Relaxed structures: Fm-3m Cu(111) on Fm-3m K2Se(111)

13 cells of Cu(111) on 3 of K2Se(111), with [3-41] along [1-21]; the film is strained by +2.8% and +2.8% in the plane and −1.8% along its normal. The learned potential PET-MAD placed the film on the substrate, for up to three pairs of terminations. DFT then relaxed up to 6 Å on each side of the interface, with the rest of the substrate held and the rest of the film rigid, and the same atoms of each slab alone.

The interface (Cu78K30Se15), relaxed in r2SCAN+rVV10:
123
Lattice="0 9.3523 0 -8.0993 -4.6761 0 0 0 44.8" pbc="T T F"
K -5.401 -3.112 7.068
K -2.702 1.564 7.068
K -0.002 6.24 7.068
Se -2.699 -1.555 8.144
Se -5.399 3.121 8.144
Se 0 3.121 8.144
K -8.094 -4.668 9.275
K -5.394 0.008 9.275
K -2.694 4.685 9.275
K -2.7 -1.559 11.463
K -5.4 3.117 11.463
K 0 3.117 11.463
Se -5.4 0 12.565
Se 0 0 12.565
Se -2.7 4.676 12.565
K -5.4 -3.117 13.668
K -2.7 1.559 13.668
K 0 6.235 13.668
K -5.4 0 15.872
K 0 0 15.872
K -2.7 4.676 15.872
Se -5.4 -3.117 16.974
Se -2.7 1.559 16.974
Se 0 6.235 16.974
K -2.7 -1.559 18.076
K -5.4 3.117 18.076
K 0 3.117 18.076
K -5.4 -3.117 20.281
K -2.7 1.559 20.281
K 0 6.235 20.281
Se -2.7 -1.559 21.383
Se -5.4 3.117 21.383
Se 0 3.117 21.383
K -8.098 -4.676 22.022
K -5.397 0.001 22.228
K -2.697 4.676 22.228
K -8.071 -1.558 24.835
K -2.684 -1.544 24.83
K -5.39 3.109 24.839
K -8.094 1.574 25.027
K -2.663 1.567 25.03
Se -8.081 4.678 25.047
K -5.387 6.218 25.02
Se -5.38 0 25.427
Se -2.683 4.682 25.428
Cu -8.077 4.683 27.594
Cu -1.213 4.31 27.748
Cu -4.954 -1.431 27.761
Cu -6.834 0.364 27.76
Cu -4.336 1.088 27.767
Cu -3.728 3.609 27.754
Cu -3.081 6.132 27.754
Cu -7.466 -2.157 27.89
Cu -2.451 -0.719 27.887
Cu -1.834 1.8 27.908
Cu -6.202 2.902 27.89
Cu -5.595 5.397 27.905
Cu -0.591 6.855 27.906
Cu -7.07 -3.63 29.81
Cu -6.386 -1.079 29.81
Cu -3.934 -0.351 29.807
Cu -1.391 0.342 29.808
Cu -5.798 1.412 29.807
Cu -3.327 2.155 29.787
Cu -0.816 2.905 29.826
Cu -7.661 3.272 29.816
Cu -5.134 3.951 29.824
Cu -2.674 4.674 29.787
Cu -0.167 5.361 29.777
Cu -4.523 6.495 29.782
Cu -2.068 7.164 29.826
Cu -6.007 -2.537 31.793
Cu -3.522 -1.805 31.818
Cu -7.872 -0.73 31.817
Cu -5.387 -0.011 31.823
Cu -2.888 0.71 31.799
Cu -0.409 1.438 31.816
Cu -7.264 1.791 31.799
Cu -4.768 2.502 31.814
Cu -2.285 3.223 31.805
Cu -6.623 4.301 31.82
Cu -4.136 5.042 31.809
Cu -1.636 5.732 31.803
Cu -1.031 8.257 31.814
Cu -7.485 -2.165 33.822
Cu -4.993 -1.446 33.822
Cu -2.501 -0.726 33.822
Cu -6.862 0.353 33.822
Cu -4.37 1.072 33.822
Cu -1.877 1.792 33.822
Cu -6.239 2.871 33.822
Cu -3.747 3.59 33.822
Cu -1.254 4.31 33.822
Cu -5.616 5.389 33.822
Cu -3.124 6.108 33.822
Cu -0.631 6.828 33.822
Cu -0.008 9.345 33.822
Cu -7.062 -3.603 35.82
Cu -6.439 -1.085 35.82
Cu -3.947 -0.366 35.82
Cu -1.454 0.354 35.82
Cu -5.816 1.433 35.82
Cu -3.324 2.152 35.82
Cu -0.832 2.872 35.82
Cu -7.685 3.232 35.82
Cu -5.193 3.951 35.82
Cu -2.7 4.67 35.82
Cu -0.208 5.39 35.82
Cu -4.57 6.469 35.82
Cu -2.078 7.188 35.82
Cu -6.024 -2.523 37.806
Cu -3.532 -1.804 37.806
Cu -7.893 -0.725 37.806
Cu -5.401 -0.006 37.806
Cu -2.909 0.714 37.806
Cu -0.417 1.433 37.806
Cu -7.27 1.793 37.806
Cu -4.778 2.512 37.806
Cu -2.286 3.232 37.806
Cu -6.647 4.311 37.806
Cu -4.155 5.03 37.806
Cu -1.663 5.75 37.806
Cu -1.04 8.268 37.806

The strained slab of Fm-3m Cu(111) alone (Cu78), relaxed in r2SCAN+rVV10:
78
Lattice="0 9.3523 0 -8.0993 -4.6761 0 0 0 23.04" pbc="T T F"
Cu -7.455 -2.16 6.538
Cu -4.962 -1.441 6.538
Cu -2.47 -0.722 6.538
Cu -6.832 0.358 6.538
Cu -4.339 1.077 6.538
Cu -1.847 1.796 6.538
Cu -6.208 2.876 6.538
Cu -3.716 3.595 6.538
Cu -1.224 4.314 6.538
Cu -8.078 4.674 6.538
Cu -5.585 5.394 6.538
Cu -3.093 6.113 6.538
Cu -0.601 6.832 6.538
Cu -7.04 -3.598 8.523
Cu -6.417 -1.08 8.523
Cu -3.925 -0.361 8.523
Cu -1.432 0.359 8.523
Cu -5.794 1.438 8.523
Cu -3.301 2.157 8.523
Cu -0.809 2.876 8.523
Cu -7.663 3.236 8.523
Cu -5.171 3.956 8.523
Cu -2.679 4.675 8.523
Cu -0.186 5.394 8.523
Cu -4.547 6.473 8.523
Cu -2.055 7.193 8.523
Cu -6.003 -2.517 10.52
Cu -3.51 -1.798 10.52
Cu -7.872 -0.719 10.52
Cu -5.379 0.001 10.52
Cu -2.887 0.72 10.52
Cu -0.395 1.439 10.52
Cu -7.248 1.799 10.52
Cu -4.756 2.519 10.52
Cu -2.264 3.238 10.52
Cu -6.625 4.317 10.52
Cu -4.133 5.037 10.52
Cu -1.641 5.756 10.52
Cu -1.018 8.274 10.52
Cu -7.457 -2.157 12.518
Cu -4.965 -1.437 12.518
Cu -2.473 -0.718 12.518
Cu -6.834 0.361 12.518
Cu -4.342 1.081 12.518
Cu -1.85 1.8 12.518
Cu -6.211 2.879 12.518
Cu -3.719 3.598 12.518
Cu -1.227 4.318 12.518
Cu -8.081 4.678 12.518
Cu -5.588 5.397 12.518
Cu -3.096 6.116 12.518
Cu -0.604 6.836 12.518
Cu -7.034 -3.595 14.516
Cu -6.411 -1.077 14.516
Cu -3.919 -0.357 14.516
Cu -1.427 0.362 14.516
Cu -5.788 1.441 14.516
Cu -3.296 2.161 14.516
Cu -0.804 2.88 14.516
Cu -7.657 3.24 14.516
Cu -5.165 3.959 14.516
Cu -2.673 4.678 14.516
Cu -0.181 5.398 14.516
Cu -4.542 6.477 14.516
Cu -2.05 7.196 14.516
Cu -5.997 -2.515 16.502
Cu -3.505 -1.796 16.502
Cu -7.866 -0.717 16.502
Cu -5.374 0.003 16.502
Cu -2.882 0.722 16.502
Cu -0.39 1.441 16.502
Cu -7.243 1.801 16.502
Cu -4.751 2.521 16.502
Cu -2.259 3.24 16.502
Cu -6.62 4.319 16.502
Cu -4.128 5.038 16.502
Cu -1.636 5.758 16.502
Cu -1.013 8.276 16.502
